Relaxed crystal structures

CaCoSi2O6 (C2/c), relaxed in PBE:
{"group": "C2/c", "cell": {"a": 9.94, "b": 9.022, "c": 5.312, "beta": 106.04}, "sites": [["Ca", "4e", 0, 0.2052, 0.25], ["Co", "4e", 0, 0.5934, 0.25], ["Si", "8f", 0.2127, 0.0926, 0.768], ["O", "8f", 0.1175, 0.4112, 0.1458], ["O", "8f", 0.1381, 0.2493, 0.6778], ["O", "8f", 0.1494, 0.0167, 0.0009]]}

MgSiO3 (C2/c), relaxed in PBE:
{"group": "C2/c", "cell": {"a": 9.531, "b": 8.959, "c": 5.067, "beta": 103.3}, "sites": [["Mg", "4e", 0, 0.2307, 0.25], ["Mg", "4e", 0, 0.5974, 0.25], ["Si", "8f", 0.2027, 0.0901, 0.781], ["O", "8f", 0.1209, 0.4079, 0.142], ["O", "8f", 0.1208, 0.2339, 0.6316], ["O", "8f", 0.1488, 0.0559, 0.0704]]}

Sc2O3 (C2/c), no spin, relaxed in PBE:
{"group": "C2/c", "cell": {"a": 5.741, "b": 8.94, "c": 10.098, "beta": 98.92}, "sites": [["Sc", "4e", 0, 0.3832, 0.25], ["Sc", "4e", 0, 0.7422, 0.25], ["Sc", "8f", 0.2379, 0.0672, -0.001], ["O", "8f", 0.1795, 0.2553, 0.1279], ["O", "8f", 0.064, 0.5574, 0.1245], ["O", "8f", 0.1216, 0.9051, 0.119]]}

LuAlO3 (C2/c), relaxed in PBE:
{"group": "C2/c", "cell": {"a": 9.961, "b": 9.363, "c": 5.502, "beta": 101.45}, "sites": [["Lu", "4e", 0, 0.1977, 0.25], ["Lu", "4e", 0, 0.5988, 0.25], ["Al", "8f", 0.2014, 0.0902, 0.7893], ["O", "8f", 0.1158, 0.4004, 0.1394], ["O", "8f", 0.12, 0.2372, 0.6248], ["O", "8f", 0.1466, 0.0576, 0.08]]}

YScAl2O6 (C2/c), no spin, relaxed in PBE:
{"group": "C2/c", "cell": {"a": 10.11, "b": 8.918, "c": 5.473, "beta": 103.71}, "sites": [["Y", "4e", 0, 0.1837, 0.25], ["Sc", "4e", 0, 0.5937, 0.25], ["Al", "8f", 0.2091, 0.0964, 0.7763], ["O", "8f", 0.1104, 0.3996, 0.1329], ["O", "8f", 0.1245, 0.2573, 0.6344], ["O", "8f", 0.142, 0.0397, 0.0358]]}

YSc3O6 (C2/c), relaxed in PBE:
{"group": "C2/c", "cell": {"a": 10.671, "b": 9.374, "c": 5.643, "beta": 98.81}, "sites": [["Y", "4e", 0, 0.2151, 0.25], ["Sc", "4e", 0, 0.5906, 0.25], ["Sc", "8f", 0.2055, 0.1002, 0.7919], ["O", "8f", 0.1033, 0.4105, 0.1113], ["O", "8f", 0.1125, 0.2586, 0.6156], ["O", "8f", 0.1415, 0.071, 0.1017]]}

LaYAl2O6 (C2/c), no spin, relaxed in PBE:
{"group": "C2/c", "cell": {"a": 10.328, "b": 9.546, "c": 5.761, "beta": 105.1}, "sites": [["La", "4e", 0, 0.1799, 0.25], ["Y", "4e", 0, 0.5954, 0.25], ["Al", "8f", 0.2092, 0.0916, 0.7677], ["O", "8f", 0.1131, 0.3999, 0.143], ["O", "8f", 0.1277, 0.2467, 0.6465], ["O", "8f", 0.149, 0.0267, 0.0147]]}

YScAl2O6 (C2/c), relaxed in PBE:
{"group": "C2/c", "cell": {"a": 10.11, "b": 8.918, "c": 5.473, "beta": 103.71}, "sites": [["Y", "4e", 0, 0.1837, 0.25], ["Sc", "4e", 0, 0.5937, 0.25], ["Al", "8f", 0.2091, 0.0964, 0.7764], ["O", "8f", 0.1104, 0.3996, 0.1329], ["O", "8f", 0.1245, 0.2573, 0.6344], ["O", "8f", 0.142, 0.0397, 0.0359]]}
